Relaxed crystal structures

Ge3Te4 (R3m), relaxed in r2SCAN:
{"group": "R3m", "cell": {"a": 3.983, "c": 47.837}, "sites": [["Ge", "3a", 0, 0, 0.695], ["Ge", "3a", 0, 0, 0.1432], ["Ge", "3a", 0, 0, 0.8886], ["Te", "3a", 0, 0, -0.0034], ["Te", "3a", 0, 0, 0.777], ["Te", "3a", 0, 0, 0.5156], ["Te", "3a", 0, 0, 0.2545]]}

Ge3Te4 (Pnma), relaxed in r2SCAN:
{"group": "Pnma", "cell": {"a": 14.545, "b": 8.797, "c": 6.944}, "sites": [["Ge", "4a", 0, 0, 0], ["Ge", "4c", 0.2452, 0.25, 0.4975], ["Ge", "4c", 0.4198, 0.25, 0.1117], ["Te", "4c", 0.4206, 0.25, 0.7397], ["Te", "4c", 0.5841, 0.25, 0.271], ["Te", "8d", 0.3297, 0.0205, 0.2632]]}
